Relaxed structures from a DFT study of self-trapped holes (a peroxide at charge +2) in amorphous In-Zn oxide (In:Zn = 1:5)

They can include metastable forms and reference structures, such as a clean host or a free molecule. Learned potentials proposed many of the starting structures, and made any amorphous part.

A periodic cell (In12O78Zn60, charge +2), relaxed in r2SCAN:
150
Lattice="12.2896 0 0 0 12.2896 0 0 0 12.2896" pbc="T T T"
Zn 9.501 5.078 0.005
Zn 6.832 3.281 0.212
Zn 5.609 0.239 0.296
O 0.736 8.036 0.316
O 3.663 0.442 0.479
O 0.453 1.347 0.538
O 10.406 6.928 0.637
Zn 11.193 8.803 0.583
O 7.079 1.392 0.717
O 9.265 9.697 0.714
O 9.973 0.788 1.049
Zn 2.382 5.026 0.966
O 6.599 7.383 0.96
O 6.464 10.839 1.036
O 3.106 3.249 1.145
O 5.814 4.615 1.256
Zn 4.643 7.79 1.262
Zn 2.857 11.137 1.29
Zn 2.248 1.582 1.41
Zn 7.655 8.969 1.393
O 0.641 5.547 1.582
O 11.776 10.595 1.695
Zn 11.41 1.864 1.84
Zn 9.925 11.199 1.763
Zn 1.449 7.355 1.941
O 8.713 5.166 1.972
O 3.307 6.539 1.962
Zn 8.204 0.864 2.19
Zn 6.941 5.922 2.24
Zn 4.701 3.409 2.307
Zn 10.038 6.816 2.485
O 4.758 9.072 2.749
Zn 6.171 10.519 2.891
O 1.186 1.307 3.125
O 11.102 3.208 3.115
O 2.82 11.121 3.156
Zn 12.263 4.942 3.263
O 7.464 9.02 3.329
O 4.71 1.784 3.397
O 1.298 8.583 3.403
Zn 12.042 9.766 3.441
O 9.082 11.722 3.426
O 8.175 2.144 3.63
In 9.189 4.006 3.655
O 10.485 8.546 3.654
Zn 3.115 9.245 3.691
Zn 3.397 5.956 3.846
O 1.424 2.553 3.912
O 10.569 5.726 4.022
Zn 4.216 12.237 3.959
O 4.424 4.383 4.126
Zn 5.727 8.068 4.073
Zn 9.048 9.847 4.083
O 6.027 11.748 4.338
O 6.778 6.397 4.357
Zn 1.487 12.03 4.36
Zn 6.48 1.483 4.498
O 1.47 5.516 4.494
Zn 9.284 0.791 4.835
Zn 11.999 2.73 4.83
In 3.396 2.637 4.932
Zn 1.598 7.473 4.968
O 3.57 7.654 4.952
O 0.165 10.817 5.142
Zn 10.869 7.363 5.18
O 2.976 0.557 5.381
In 6.084 4.705 5.48
O 10.868 1.475 5.746
O 8.254 4.068 5.695
O 5.947 8.993 5.867
O 5.687 2.619 5.984
In 7.694 7.804 6.007
O 8.61 9.771 5.981
O 7.786 0.682 6.056
O 11.525 4.103 6.212
O 0.201 7.477 6.262
In 6.743 11.054 6.269
Zn 11.727 12.17 6.386
O 2.26 3.42 6.515
Zn 9.777 5.027 6.497
O 9.516 6.954 6.526
In 0.964 5.218 6.55
Zn 0.627 9.411 6.581
Zn 4.216 8.606 6.669
O 2.596 9.743 6.741
O 5.062 5.611 7.039
Zn 2.818 11.712 7.01
In 7.753 2.45 7.224
O 4.894 11.766 7.213
Zn 5.005 1.371 7.415
O 1.059 0.457 7.512
Zn 11.033 2.688 7.525
Zn 3.646 4.513 7.647
Zn 9.397 10.186 7.711
O 10.639 11.623 7.902
O 7.322 7.33 8.084
O 2.083 5.517 8.229
In 1.93 2.206 8.317
O 7.485 10.678 8.295
O 9.447 2.279 8.529
O 3.998 2.717 8.466
O 10.005 4.999 8.5
O 0.392 9.723 8.499
O 7.107 4.087 8.587
Zn 6.171 5.813 8.619
O 4.761 9.005 8.645
O 6.563 1.416 8.674
Zn 2.35 9.502 8.75
O 0.096 3.136 8.914
In 9.244 6.897 8.855
Zn 6.716 8.991 8.891
Zn 0.211 11.6 8.928
Zn 4.691 10.984 9.004
Zn 9.979 0.563 9.243
O 9.817 8.853 9.166
O 2.784 11.417 9.211
Zn 5.756 2.959 9.508
Zn 11.615 4.889 9.579
Zn 7.069 12.126 9.591
Zn 8.711 3.978 9.739
Zn 11.797 8.565 9.764
Zn 1.862 6.215 9.998
O 2.421 8.075 10.008
O 12.161 6.667 10.162
Zn 4.335 7.866 10.224
O 11.715 0.465 10.357
O 5.568 6.404 10.421
O 2.125 1.884 10.496
O 8.761 12.11 10.607
O 8.623 5.999 10.706
O 5.482 11.63 10.684
O 7.256 9.013 10.819
Zn 2.903 0.025 10.921
In 9.148 10.013 10.911
In 0.085 2.402 10.989
O 11.279 9.935 11.171
O 5.25 3.289 11.264
O 2.89 5.133 11.339
Zn 3.321 3.086 11.397
Zn 7.207 7.076 11.397
O 11.43 4.23 11.475
O 8.586 3.296 11.576
Zn 2.13 8.976 11.712
Zn 5.743 9.962 11.743
Zn 4.882 5.2 11.783
Zn 8.794 1.36 11.851
O 4.159 8.857 11.997
O 1.841 10.901 11.987
In 12.157 11.624 12.148
Zn 12.077 6.172 12.156

A periodic cell (In12O78Zn60, charge +2), relaxed in HSE06:
150
Lattice="12.2896 0 0 0 12.2896 0 0 0 12.2896" pbc="T T T"
Zn 9.492 5.079 0.008
Zn 6.82 3.266 0.195
Zn 5.615 0.229 0.287
O 0.734 8.043 0.319
O 3.664 0.447 0.476
O 0.444 1.337 0.531
O 10.405 6.923 0.648
Zn 11.187 8.805 0.579
O 7.078 1.387 0.719
O 9.257 9.708 0.702
Zn 2.388 5.038 0.957
O 6.601 7.384 0.96
O 6.433 10.824 1.044
O 9.957 0.8 1.057
O 3.099 3.256 1.145
O 5.813 4.603 1.248
Zn 4.648 7.806 1.269
Zn 2.894 11.136 1.284
Zn 2.24 1.591 1.396
Zn 7.64 8.99 1.385
O 0.646 5.549 1.577
O 11.77 10.604 1.69
Zn 11.402 1.871 1.827
Zn 9.924 11.205 1.757
Zn 1.455 7.354 1.933
O 8.713 5.162 1.995
O 3.313 6.54 1.964
Zn 8.222 0.894 2.197
Zn 6.941 5.91 2.217
Zn 4.688 3.419 2.315
Zn 10.03 6.819 2.496
O 4.762 9.062 2.768
Zn 6.17 10.51 2.908
O 1.197 1.324 3.13
O 11.097 3.209 3.115
O 2.843 11.122 3.154
Zn 12.261 4.946 3.253
O 7.468 9.021 3.324
O 4.705 1.799 3.42
O 1.306 8.584 3.395
Zn 12.047 9.763 3.437
O 9.09 11.721 3.426
O 8.18 2.158 3.641
In 9.196 4.011 3.667
O 10.486 8.551 3.656
Zn 3.119 9.244 3.703
O 1.418 2.532 3.914
Zn 3.4 5.959 3.851
O 10.572 5.722 4.024
Zn 4.22 12.253 3.979
O 4.422 4.384 4.144
Zn 5.746 8.071 4.087
Zn 9.043 9.848 4.089
O 6.029 11.751 4.347
Zn 1.506 12.03 4.344
O 6.781 6.398 4.39
Zn 6.484 1.489 4.512
O 1.467 5.513 4.495
Zn 9.276 0.789 4.84
Zn 11.983 2.726 4.827
In 3.377 2.641 4.922
Zn 1.593 7.466 4.95
O 3.563 7.652 4.962
O 0.181 10.823 5.138
Zn 10.861 7.361 5.182
O 2.975 0.569 5.39
In 6.084 4.707 5.489
O 10.873 1.463 5.746
O 8.258 4.069 5.696
O 5.958 8.995 5.879
O 5.717 2.633 5.993
In 7.694 7.805 6.023
O 8.601 9.763 5.984
O 7.784 0.682 6.066
O 11.525 4.106 6.214
O 0.204 7.48 6.247
In 6.742 11.057 6.27
Zn 11.739 12.166 6.388
O 2.255 3.412 6.505
Zn 9.772 5.033 6.508
In 0.961 5.208 6.533
O 9.508 6.958 6.529
Zn 0.633 9.406 6.585
Zn 4.221 8.611 6.671
O 2.6 9.741 6.748
O 5.068 5.59 7.049
Zn 2.82 11.708 7.013
In 7.751 2.451 7.226
O 4.898 11.767 7.208
Zn 5.017 1.373 7.4
O 1.067 0.461 7.523
Zn 11.037 2.685 7.52
Zn 3.633 4.506 7.634
Zn 9.393 10.186 7.713
O 10.645 11.616 7.899
O 7.332 7.33 8.088
O 2.062 5.502 8.209
In 1.923 2.209 8.313
O 7.481 10.68 8.284
O 3.98 2.703 8.449
O 9.446 2.275 8.513
O 10.002 5.013 8.51
O 0.39 9.718 8.502
O 7.106 4.08 8.589
Zn 6.182 5.812 8.619
O 6.566 1.416 8.665
O 4.77 9.008 8.653
Zn 2.346 9.506 8.752
O 0.098 3.12 8.914
In 9.239 6.898 8.865
Zn 6.723 8.993 8.89
Zn 0.209 11.597 8.926
Zn 4.688 10.986 8.998
Zn 9.986 0.559 9.236
O 9.809 8.845 9.176
O 2.788 11.412 9.218
Zn 5.74 2.951 9.487
Zn 11.605 4.876 9.595
Zn 7.074 12.126 9.581
Zn 8.705 3.978 9.736
Zn 11.791 8.562 9.765
Zn 1.86 6.219 9.974
O 2.425 8.074 10.004
O 12.164 6.657 10.168
Zn 4.336 7.876 10.229
O 11.719 0.455 10.369
O 5.567 6.408 10.419
O 2.12 1.891 10.493
O 8.767 12.106 10.597
O 8.623 6.008 10.708
O 5.493 11.629 10.675
O 7.267 9.024 10.817
Zn 2.89 0.031 10.923
In 9.152 10.019 10.912
In 0.088 2.386 10.981
O 5.243 3.284 11.246
O 11.273 9.939 11.173
O 2.89 5.137 11.332
Zn 3.312 3.097 11.397
Zn 7.2 7.088 11.389
O 11.441 4.198 11.475
O 8.582 3.298 11.574
Zn 2.128 8.972 11.706
Zn 5.744 9.965 11.73
Zn 4.883 5.188 11.763
Zn 8.784 1.356 11.854
O 4.158 8.861 12.002
O 1.843 10.899 11.997
In 12.171 11.61 12.148
Zn 12.072 6.178 12.161

A periodic cell (In12O78Zn60, charge +1, net moment 1 μB), relaxed in r2SCAN:
150
Lattice="12.2896 0 0 0 12.2896 0 0 0 12.2896" pbc="T T T"
Zn 5.768 0.146 0.109
O 3.87 0.526 0.17
Zn 6.841 3.283 0.225
O 0.784 8.058 0.349
O 0.402 1.492 0.622
O 10.447 6.921 0.625
Zn 11.236 8.805 0.573
O 7.113 1.374 0.696
O 9.264 9.608 0.693
Zn 2.41 5.042 0.943
O 6.584 7.347 0.945
O 9.952 0.635 0.968
O 6.54 10.789 0.979
Zn 4.634 7.763 1.24
O 2.985 3.193 1.304
O 5.785 4.561 1.267
Zn 2.855 11.635 1.276
Zn 7.651 8.909 1.391
O 0.663 5.541 1.628
O 11.74 10.566 1.697
Zn 9.863 11.093 1.766
Zn 11.206 1.684 1.962
O 8.713 5.189 1.978
O 3.315 6.548 1.996
Zn 1.443 7.341 1.994
Zn 1.566 2.187 2.104
Zn 8.165 0.812 2.192
Zn 6.917 5.883 2.216
Zn 4.684 3.429 2.367
Zn 10.096 6.784 2.471
O 4.776 9.101 2.701
Zn 6.171 10.549 2.837
O 11.021 3.211 3.074
O 2.809 11.257 3.098
O 0.439 1.017 3.265
Zn 0.061 4.881 3.338
O 7.452 9.044 3.32
O 1.316 8.625 3.431
O 9.065 11.723 3.416
O 4.667 1.835 3.486
Zn 3.098 9.334 3.505
Zn 12.035 9.783 3.451
O 8.167 2.137 3.605
O 10.494 8.544 3.635
In 9.194 4.024 3.663
O 1.441 3.209 3.819
Zn 3.428 6.015 3.882
O 10.634 5.734 4.017
Zn 5.701 8.101 4.075
Zn 9.058 9.829 4.069
Zn 4.189 12.287 4.054
O 4.431 4.427 4.17
O 6.013 11.773 4.292
Zn 1.388 12.02 4.316
O 6.777 6.426 4.363
Zn 6.477 1.518 4.5
O 1.534 5.676 4.567
Zn 12.057 2.509 4.656
Zn 9.29 0.806 4.825
In 3.267 2.737 4.91
O 3.639 7.741 4.922
Zn 1.694 7.615 5.071
Zn 10.912 7.367 5.16
O 0.107 10.789 5.191
O 2.84 0.635 5.347
In 6.106 4.725 5.49
O 8.285 4.097 5.691
O 10.854 1.492 5.765
O 5.981 9.02 5.863
O 5.801 2.651 6.02
In 7.719 7.802 5.979
O 8.647 9.769 5.959
O 7.804 0.673 6.052
O 11.56 4.09 6.162
In 6.766 11.059 6.215
O 0.218 7.522 6.269
Zn 11.716 12.192 6.407
Zn 9.845 5.04 6.466
O 9.549 6.967 6.508
O 2.258 3.445 6.588
In 0.957 5.224 6.566
Zn 0.57 9.454 6.616
Zn 4.234 8.655 6.652
O 2.576 9.762 6.716
O 5.066 5.619 7.04
Zn 2.772 11.751 6.983
O 4.881 11.788 7.118
In 7.763 2.462 7.223
Zn 5.019 1.388 7.375
Zn 11.074 2.721 7.495
O 1.035 0.493 7.56
Zn 3.644 4.542 7.678
Zn 9.41 10.192 7.698
O 10.626 11.647 7.928
O 7.345 7.312 8.056
O 2.107 5.615 8.218
O 7.485 10.639 8.234
In 1.949 2.228 8.386
O 4.025 2.717 8.445
O 9.472 2.312 8.511
O 10.019 5.015 8.486
O 0.388 9.775 8.525
O 7.09 4.066 8.632
Zn 6.191 5.804 8.603
O 4.762 8.976 8.615
O 6.568 1.403 8.66
Zn 2.353 9.514 8.714
In 9.265 6.91 8.848
O 0.111 3.174 8.942
Zn 6.717 8.963 8.871
Zn 4.744 10.977 8.917
Zn 0.167 11.638 8.969
O 2.844 11.412 9.122
O 9.841 8.864 9.157
Zn 10.008 0.62 9.265
Zn 5.726 2.923 9.525
Zn 7.143 12.104 9.501
Zn 11.619 4.92 9.584
Zn 8.722 3.994 9.739
Zn 11.82 8.605 9.794
Zn 1.837 6.295 9.997
O 2.384 8.171 10.04
O 12.142 6.708 10.166
Zn 4.293 7.837 10.206
O 11.724 0.529 10.405
O 5.538 6.364 10.39
O 2.142 1.874 10.53
O 5.616 11.498 10.579
O 8.784 12.095 10.582
O 8.631 5.983 10.693
O 7.293 8.942 10.781
Zn 2.834 12.258 10.814
In 9.16 9.996 10.908
In 0.144 2.475 11.048
O 11.295 9.988 11.187
O 5.215 3.191 11.308
O 2.814 5.308 11.376
Zn 7.173 7.011 11.382
O 11.429 4.289 11.482
O 8.592 3.29 11.579
Zn 4.717 5.071 11.607
Zn 5.778 9.877 11.705
Zn 8.803 1.355 11.825
Zn 2.165 9.073 11.782
Zn 3.503 2.431 11.856
O 4.181 8.823 11.967
O 1.823 11.015 12.048
Zn 12.133 6.178 12.177
In 12.116 11.714 12.22
Zn 9.545 5.086 12.288

A periodic cell (In12O78Zn60, charge +1, net moment 1 μB), relaxed in HSE06:
150
Lattice="12.2896 0 0 0 12.2896 0 0 0 12.2896" pbc="T T T"
Zn 5.767 0.137 0.121
O 3.865 0.524 0.18
Zn 6.832 3.276 0.215
O 0.776 8.064 0.347
O 0.385 1.481 0.609
O 10.446 6.918 0.64
Zn 11.228 8.81 0.571
O 7.106 1.374 0.696
O 9.26 9.631 0.687
Zn 2.427 5.061 0.924
O 6.592 7.352 0.943
O 9.924 0.681 1.003
O 6.513 10.777 0.994
Zn 4.642 7.778 1.248
O 3.018 3.217 1.279
O 5.799 4.545 1.277
Zn 2.872 11.599 1.272
Zn 7.644 8.932 1.389
O 0.674 5.532 1.613
O 11.743 10.596 1.691
Zn 9.87 11.12 1.758
Zn 11.213 1.733 1.944
Zn 1.594 2.192 2.021
O 8.715 5.188 1.999
O 3.323 6.548 1.997
Zn 1.454 7.338 1.976
Zn 8.182 0.849 2.198
Zn 6.921 5.875 2.191
Zn 4.685 3.436 2.382
Zn 10.07 6.798 2.485
O 4.777 9.089 2.721
Zn 6.174 10.526 2.861
O 11.02 3.233 3.088
O 2.832 11.253 3.103
O 0.47 1.031 3.27
Zn 0.03 4.913 3.318
O 7.458 9.029 3.321
O 1.32 8.63 3.404
Zn 12.042 9.785 3.444
O 9.071 11.72 3.418
O 4.676 1.839 3.505
Zn 3.107 9.327 3.545
O 8.173 2.151 3.62
O 10.495 8.558 3.635
In 9.188 4.035 3.677
O 1.439 3.042 3.812
Zn 3.408 6.003 3.885
O 10.61 5.742 4.029
Zn 4.204 0.001 4.06
Zn 5.702 8.092 4.093
Zn 9.048 9.834 4.076
O 4.414 4.416 4.193
O 6.024 11.767 4.305
Zn 1.426 12.027 4.332
O 6.772 6.421 4.401
Zn 6.487 1.516 4.518
O 1.506 5.646 4.542
Zn 12.014 2.556 4.689
Zn 9.277 0.799 4.833
In 3.266 2.712 4.912
O 3.622 7.733 4.928
Zn 1.659 7.585 5.02
Zn 10.896 7.38 5.169
O 0.131 10.8 5.184
O 2.869 0.626 5.371
In 6.095 4.723 5.498
O 8.284 4.098 5.691
O 10.85 1.478 5.772
O 5.984 9.021 5.873
O 5.822 2.66 6.03
In 7.711 7.803 5.99
O 8.634 9.761 5.966
O 7.797 0.673 6.065
O 11.554 4.093 6.171
In 6.764 11.057 6.225
O 0.211 7.53 6.259
Zn 11.726 12.188 6.407
Zn 9.832 5.051 6.474
In 0.958 5.219 6.529
O 9.533 6.974 6.514
O 2.249 3.432 6.568
Zn 0.588 9.445 6.612
Zn 4.23 8.656 6.651
O 2.583 9.766 6.726
O 5.065 5.597 7.049
Zn 2.784 11.744 7.002
O 4.896 11.786 7.13
In 7.763 2.463 7.226
Zn 5.035 1.387 7.371
Zn 11.07 2.719 7.502
O 1.042 0.5 7.568
Zn 3.624 4.534 7.659
Zn 9.405 10.189 7.702
O 10.629 11.641 7.925
O 7.353 7.315 8.058
O 2.072 5.587 8.193
O 7.484 10.645 8.233
In 1.941 2.234 8.38
O 4.006 2.705 8.43
O 9.467 2.307 8.505
O 10.016 5.027 8.492
O 0.386 9.773 8.524
O 7.092 4.064 8.627
Zn 6.201 5.806 8.595
O 4.774 8.978 8.622
O 6.575 1.406 8.659
Zn 2.346 9.523 8.719
O 0.111 3.158 8.945
In 9.259 6.911 8.851
Zn 6.726 8.967 8.872
Zn 4.743 10.97 8.922
Zn 0.163 11.636 8.959
O 2.85 11.411 9.134
O 9.829 8.857 9.168
Zn 10.008 0.611 9.257
Zn 5.715 2.922 9.499
Zn 7.142 12.105 9.504
Zn 11.61 4.911 9.593
Zn 8.714 3.999 9.738
Zn 11.81 8.604 9.786
Zn 1.828 6.301 9.963
O 2.39 8.167 10.028
O 12.139 6.702 10.167
Zn 4.296 7.847 10.207
O 11.726 0.519 10.416
O 5.543 6.372 10.38
O 2.136 1.878 10.526
O 5.619 11.503 10.582
O 8.789 12.093 10.581
O 8.633 5.994 10.691
O 7.302 8.955 10.783
Zn 2.83 12.264 10.821
In 9.162 10.001 10.912
In 0.143 2.46 11.034
O 11.286 9.989 11.187
O 5.218 3.2 11.286
O 2.811 5.328 11.355
Zn 7.17 7.024 11.373
O 11.439 4.263 11.479
O 8.59 3.297 11.578
Zn 4.705 5.066 11.556
Zn 5.778 9.882 11.701
Zn 8.789 1.357 11.831
Zn 3.518 2.426 11.842
Zn 2.165 9.056 11.771
O 4.182 8.823 11.969
O 1.828 11.006 12.047
Zn 12.126 6.184 12.177
In 12.134 11.695 12.207
Zn 9.544 5.09 12.285
